Relaxed surfaces of Sc5Ti2B8C2H2 (R-3m)

Miller indices refer to the conventional cell with roughly a = 3.1 Å, c = 65.9 Å. A slab's termination, or an adsorbate's site, needn't be the most stable one. Unless it was free, the lattice is the bulk crystal's, which may come from another functional.

A (0001) slab (8 B, 2 C, 2 H, 5 Sc and 2 Ti atoms), relaxed in r2SCAN:
19
Lattice="3.1439 0 0 -1.572 2.7227 0 0 0 35.6595" pbc="T T F"
H 0 0 7.344
Sc 1.572 0.908 8.4
C 0 1.815 9.696
Ti 0 0 10.864
B 1.572 0.908 12.52
B 0 1.815 12.564
Sc 0 0 14.297
B 1.572 0.908 16.07
B 0 1.815 16.067
Sc 0 0 17.83
B 1.572 0.908 19.592
B 0 1.815 19.589
Sc 0 0 21.362
B 1.572 0.908 23.096
B 0 1.815 23.14
Ti 0 0 24.796
C 1.572 0.908 25.963
Sc 0 1.815 27.26
H 0 0 28.316

A (0 1 -1 11) slab (40 B, 10 C, 10 H, 25 Sc and 10 Ti atoms), relaxed in r2SCAN:
95
Lattice="3.1439 0 0 1.572 24.1272 0 0 0 29.5774" pbc="T T F"
B 1.572 14.066 7.812
B 3.144 13.894 8.205
Sc 1.572 11.716 8.326
H 3.144 2.607 8.676
B 3.144 9.923 8.719
B 1.572 9.531 9.356
Sc 1.572 1.378 9.46
C 1.572 6.311 9.639
Ti 3.144 7.685 9.573
Sc 3.144 4.727 9.854
B 3.144 13.146 9.927
Sc 1.572 15.23 9.906
C 1.572 23.975 9.898
H 1.572 3.411 10.269
Ti 3.144 22.568 10.378
B 1.572 12.793 10.734
B 1.572 20.798 10.696
Sc 3.144 10.802 10.916
B 1.572 8.816 11.008
Sc 1.572 18.368 11.33
B 3.144 20.338 11.261
H 1.572 1.583 11.464
B 3.144 16.361 11.465
B 3.144 8.372 11.782
Ti 1.572 6.505 11.862
Sc 3.144 0.371 12.082
C 3.144 5.057 12.104
Sc 3.144 14.013 12.299
B 1.572 15.999 12.255
Sc 1.572 3.514 12.377
B 1.572 12.033 12.409
C 3.144 22.949 12.447
Ti 1.572 21.488 12.848
H 3.144 2.283 12.879
B 3.144 19.584 12.932
B 3.144 11.657 13.233
Sc 1.572 9.649 13.323
B 3.144 7.657 13.414
B 1.572 19.168 13.717
Sc 3.144 17.228 13.805
B 1.572 15.227 13.886
H 3.144 0.434 14.127
B 1.572 7.257 14.202
Ti 3.144 5.352 14.296
C 1.572 3.933 14.614
Sc 3.144 23.364 14.645
B 3.144 14.845 14.699
Sc 1.572 12.861 14.789
Sc 3.144 2.358 14.932
B 3.144 10.877 14.879
C 1.572 21.79 14.963
Ti 3.144 20.37 15.281
B 1.572 18.466 15.375
H 1.572 1.161 15.45
B 1.572 10.496 15.692
Sc 3.144 8.494 15.772
B 1.572 6.554 15.86
B 3.144 18.066 16.164
B 3.144 14.065 16.345
Sc 1.572 16.073 16.254
B 3.144 6.139 16.645
Ti 1.572 4.234 16.729
H 3.144 23.439 16.698
C 3.144 2.773 17.13
B 1.572 13.69 17.169
Sc 1.572 22.208 17.2
B 1.572 9.723 17.323
Sc 3.144 11.71 17.278
Sc 1.572 1.224 17.495
C 3.144 20.665 17.473
Ti 1.572 19.218 17.715
B 3.144 17.35 17.795
H 3.144 0.012 18.113
B 3.144 9.361 18.113
Sc 1.572 7.354 18.247
B 3.144 5.385 18.316
B 1.572 16.907 18.57
Sc 3.144 14.92 18.661
B 1.572 12.93 18.843
B 1.572 4.924 18.881
Ti 3.144 3.154 19.199
H 1.572 22.311 19.308
C 1.572 1.747 19.68
Sc 1.572 10.493 19.672
B 3.144 12.577 19.65
Sc 3.144 20.995 19.723
C 1.572 19.411 19.939
Ti 3.144 18.037 20.005
Sc 3.144 0.217 20.118
B 1.572 16.192 20.222
B 3.144 15.799 20.859
H 3.144 23.116 20.901
Sc 1.572 14.007 21.251
B 3.144 11.828 21.372
B 1.572 11.656 21.765

A (01-15) slab (32 B, 8 C, 8 H, 20 Sc and 8 Ti atoms), relaxed in r2SCAN:
76
Lattice="3.1439 0 0 1.572 22.4287 0 0 0 28.5857" pbc="T T F"
B 1.572 15.145 7.72
B 3.144 15.117 8.175
B 1.572 19.025 8.531
Ti 1.572 13.276 8.978
B 3.144 18.918 8.959
H 1.572 8.261 9.3
C 3.144 11.992 9.334
Sc 1.572 16.819 9.463
Sc 1.572 10.514 9.942
B 3.144 14.889 10.006
Sc 3.144 7.257 10.361
Sc 1.572 20.472 10.405
H 3.144 9.376 10.67
B 3.144 18.45 10.778
B 1.572 14.627 10.867
C 1.572 5.878 11.135
Sc 3.144 1.336 11.266
Ti 3.144 12.784 11.43
B 1.572 18.223 11.635
B 3.144 21.895 11.72
Ti 3.144 4.639 11.907
C 1.572 11.426 12.022
Sc 3.144 16.25 12.093
H 3.144 7.906 12.269
B 1.572 2.828 12.493
B 1.572 14.301 12.62
B 1.572 21.677 12.565
Sc 3.144 10 12.675
Sc 3.144 19.726 12.963
Sc 1.572 6.885 13.149
B 3.144 2.618 13.331
B 1.572 17.784 13.4
H 1.572 8.936 13.465
B 3.144 14.072 13.478
Sc 1.572 0.743 13.848
C 3.144 5.431 13.832
Ti 1.572 12.255 14.04
B 3.144 17.574 14.27
B 1.572 21.224 14.316
Ti 1.572 4.114 14.546
Sc 1.572 15.626 14.738
C 3.144 10.939 14.754
B 3.144 2.298 15.108
H 1.572 7.433 15.121
B 3.144 21.014 15.186
B 3.144 13.751 15.255
Sc 1.572 9.484 15.437
Sc 1.572 19.072 15.623
Sc 3.144 6.369 15.91
B 1.572 2.068 15.966
B 3.144 17.121 16.02
B 1.572 13.542 16.092
H 3.144 8.463 16.317
Sc 3.144 0.119 16.492
C 1.572 4.943 16.563
Ti 3.144 11.73 16.678
B 1.572 16.903 16.866
B 3.144 20.575 16.951
Ti 3.144 3.585 17.156
Sc 3.144 15.033 17.32
C 1.572 10.491 17.45
B 1.572 1.742 17.718
B 1.572 20.348 17.808
H 3.144 6.993 17.916
Sc 3.144 9.112 18.225
Sc 3.144 18.326 18.181
B 3.144 1.48 18.579
Sc 1.572 5.855 18.643
Sc 3.144 21.979 19.123
C 3.144 4.377 19.252
H 1.572 8.108 19.286
Ti 1.572 3.093 19.608
B 1.572 19.88 19.626
B 3.144 19.773 20.054
B 3.144 1.252 20.411
B 1.572 1.224 20.865

A (01-18) slab (32 B, 8 C, 8 H, 20 Sc and 8 Ti atoms), relaxed in r2SCAN with the first 36 atoms held:
76
Lattice="3.1439 0 0 0 23.1338 0 0 0 28.3082" pbc="T T F"
Ti 0 1.492 11.914
B 0 19.109 12.003
Sc 1.572 17.152 12.311
B 1.572 22.761 12.254
B 1.572 11.543 12.369
B 0 15.195 12.62
Ti 0 9.678 12.708
H 0 4.728 12.984
B 0 22.438 13.103
C 1.572 8.3 13.209
Sc 1.572 20.507 13.421
B 1.572 14.912 13.483
Sc 1.572 3.55 13.55
Sc 0 6.766 13.657
B 0 18.537 13.725
Sc 0 12.942 13.787
C 0 2.016 13.999
B 1.572 11.012 14.105
H 1.572 5.588 14.224
Ti 1.572 0.638 14.5
B 1.572 18.255 14.588
B 0 21.907 14.839
Sc 0 16.298 14.897
B 0 10.688 14.954
B 1.572 14.34 15.205
Ti 1.572 8.823 15.294
H 1.572 3.874 15.569
B 1.572 21.583 15.688
C 0 7.445 15.794
Sc 0 19.653 16.006
Sc 0 2.696 16.136
B 0 14.058 16.068
Sc 1.572 5.911 16.243
B 1.572 17.683 16.31
Sc 1.572 12.088 16.373
C 1.572 1.161 16.584
B 0 16.712 7.819
B 1.572 16.585 8.232
Sc 0 14.44 8.598
B 1.572 12.683 9.172
B 0 12.37 9.842
Sc 0 18.081 9.77
H 1.572 5.542 10.022
B 1.572 16.04 10.028
Ti 1.572 10.564 10.287
C 0 9.201 10.554
Sc 0 4.381 10.91
B 0 15.768 10.868
Sc 0 21.339 10.923
Sc 1.572 7.671 10.98
B 1.572 19.411 11.19
Sc 1.572 13.827 11.252
C 1.572 2.867 11.397
H 0 6.42 11.567
B 0 11.864 11.569
B 0 10.144 16.701
H 0 4.757 16.902
Ti 0 22.941 17.041
B 0 17.378 17.159
B 1.572 9.748 17.331
Sc 1.572 15.335 17.417
B 1.572 21.094 17.408
Ti 0 8 17.808
H 0 3.097 18.2
B 0 20.757 18.244
C 1.572 6.617 18.382
Sc 1.572 18.836 18.594
Sc 1.572 1.913 18.782
Sc 0 5.144 18.911
B 0 16.754 18.951
C 0 0.394 19.223
B 1.572 16.61 19.389
Ti 1.572 22.226 19.443
H 1.572 3.944 19.765
B 0 20.348 20.053
B 1.572 20.267 20.515

A (01-12) slab (32 B, 8 C, 8 H, 20 Sc and 8 Ti atoms), relaxed in r2SCAN with the first 46 atoms held:
76
Lattice="3.1439 0 0 0 22.0397 0 0 0 30.2394" pbc="T T F"
B 0 1.157 11.647
Ti 1.572 14.419 11.832
Sc 1.572 17.845 12.115
C 0 7.498 12.171
Sc 1.572 21.367 12.406
C 0 13.197 12.642
Sc 1.572 2.849 12.697
B 0 16.043 12.877
Ti 1.572 6.275 12.98
B 0 19.537 13.166
H 1.572 9.672 13.261
Sc 1.572 11.81 13.438
B 0 1.006 13.456
B 0 4.542 13.748
B 1.572 15.928 13.778
Sc 0 8.66 14.088
B 1.572 19.465 14.07
H 0 10.798 14.265
B 1.572 0.933 14.36
Ti 0 14.195 14.545
B 1.572 4.427 14.649
Sc 0 17.621 14.829
C 1.572 7.274 14.884
Sc 0 21.143 15.12
Sc 0 2.625 15.411
C 1.572 12.972 15.355
B 1.572 15.819 15.59
Ti 0 6.051 15.694
B 1.572 19.313 15.879
H 0 9.448 15.975
B 1.572 0.781 16.169
Sc 0 11.586 16.151
B 1.572 4.318 16.461
B 0 15.704 16.492
Sc 1.572 8.435 16.802
B 0 19.24 16.784
H 1.572 10.574 16.978
B 0 0.709 17.074
Ti 1.572 13.97 17.259
B 0 4.203 17.362
Sc 1.572 17.397 17.542
C 0 7.049 17.598
Sc 1.572 20.919 17.833
Sc 1.572 2.401 18.124
C 0 12.748 18.069
Ti 1.572 5.827 18.407
B 0 16.219 7.862
B 0 20.061 8.121
B 1.572 16.242 8.331
B 1.572 20.022 8.565
Ti 0 14.558 9.353
Sc 0 18.059 9.39
Sc 0 21.83 9.698
C 1.572 13.337 9.879
H 0 9.756 10.21
B 1.572 16.265 10.185
B 1.572 19.811 10.449
Sc 0 11.975 10.675
B 1.572 1.114 10.897
B 0 16.129 11.08
Sc 1.572 8.835 11.333
B 0 19.713 11.326
H 1.572 10.945 11.526
H 1.572 9.282 18.731
B 0 0.555 18.886
Sc 1.572 11.4 18.902
B 0 4.084 19.17
Sc 0 8.231 19.584
B 1.572 0.617 19.652
H 0 10.483 20.038
B 1.572 3.931 20.061
C 1.572 6.854 20.377
Sc 0 1.998 20.835
Ti 0 5.62 20.909
B 1.572 3.869 21.903
B 0 3.883 22.354

A (10-17) slab (32 B, 8 C, 8 H, 20 Sc and 8 Ti atoms), relaxed in r2SCAN:
76
Lattice="3.1439 0 0 -1.572 22.8652 0 0 0 29.3343" pbc="T T F"
Ti 0 11.155 7.664
B 1.572 12.729 8.123
C 1.572 10.111 8.552
B 0 13.026 8.864
Sc 1.572 15.024 9.144
Sc 0 9.034 9.742
B 0 16.744 9.75
H 0 6.78 10.046
Ti 1.572 11.684 10.207
B 1.572 17.105 10.417
B 0 13.544 10.579
Sc 0 19.095 10.71
H 1.572 8.337 10.899
C 0 10.715 11.277
B 1.572 20.88 11.311
Sc 1.572 6.305 11.441
B 1.572 13.727 11.445
Sc 0 15.666 11.853
B 0 21.25 11.967
B 1.572 17.683 12.146
Sc 0 0.367 12.318
Sc 1.572 9.726 12.484
C 0 5.386 12.698
Ti 0 12.36 12.778
B 1.572 2.167 12.918
H 1.572 7.666 12.952
B 0 17.91 12.999
B 1.572 14.23 13.18
Sc 1.572 19.819 13.417
B 0 2.522 13.556
H 0 9.11 13.641
B 0 21.829 13.728
Ti 1.572 4.462 13.866
C 1.572 11.501 13.948
B 0 14.434 14.036
Sc 0 7.085 14.146
Sc 1.572 16.47 14.309
B 1.572 22.046 14.582
B 0 18.389 14.752
Sc 1.572 1.1 15.025
Sc 0 10.484 15.188
B 0 3.136 15.298
C 1.572 6.069 15.386
Ti 1.572 13.108 15.468
B 1.572 18.606 15.606
H 0 8.46 15.693
B 0 15.048 15.778
Sc 0 20.616 15.917
B 1.572 3.339 16.154
B 1.572 22.525 16.336
H 1.572 9.904 16.383
B 1.572 15.403 16.416
Ti 0 5.21 16.556
C 0 12.184 16.637
Sc 1.572 7.843 16.85
Sc 0 17.203 17.017
B 0 22.752 17.189
B 1.572 19.185 17.367
Sc 0 1.904 17.481
B 1.572 3.843 17.889
Sc 1.572 11.264 17.893
B 0 19.555 18.024
C 0 6.855 18.057
H 1.572 9.232 18.436
Sc 1.572 21.34 18.624
B 0 4.025 18.755
B 1.572 0.464 18.917
Ti 1.572 5.886 19.127
H 0 10.79 19.288
B 0 0.826 19.584
Sc 0 8.536 19.592
Sc 1.572 2.546 20.19
B 0 4.544 20.47
C 1.572 7.459 20.782
B 1.572 4.841 21.212
Ti 0 6.415 21.67
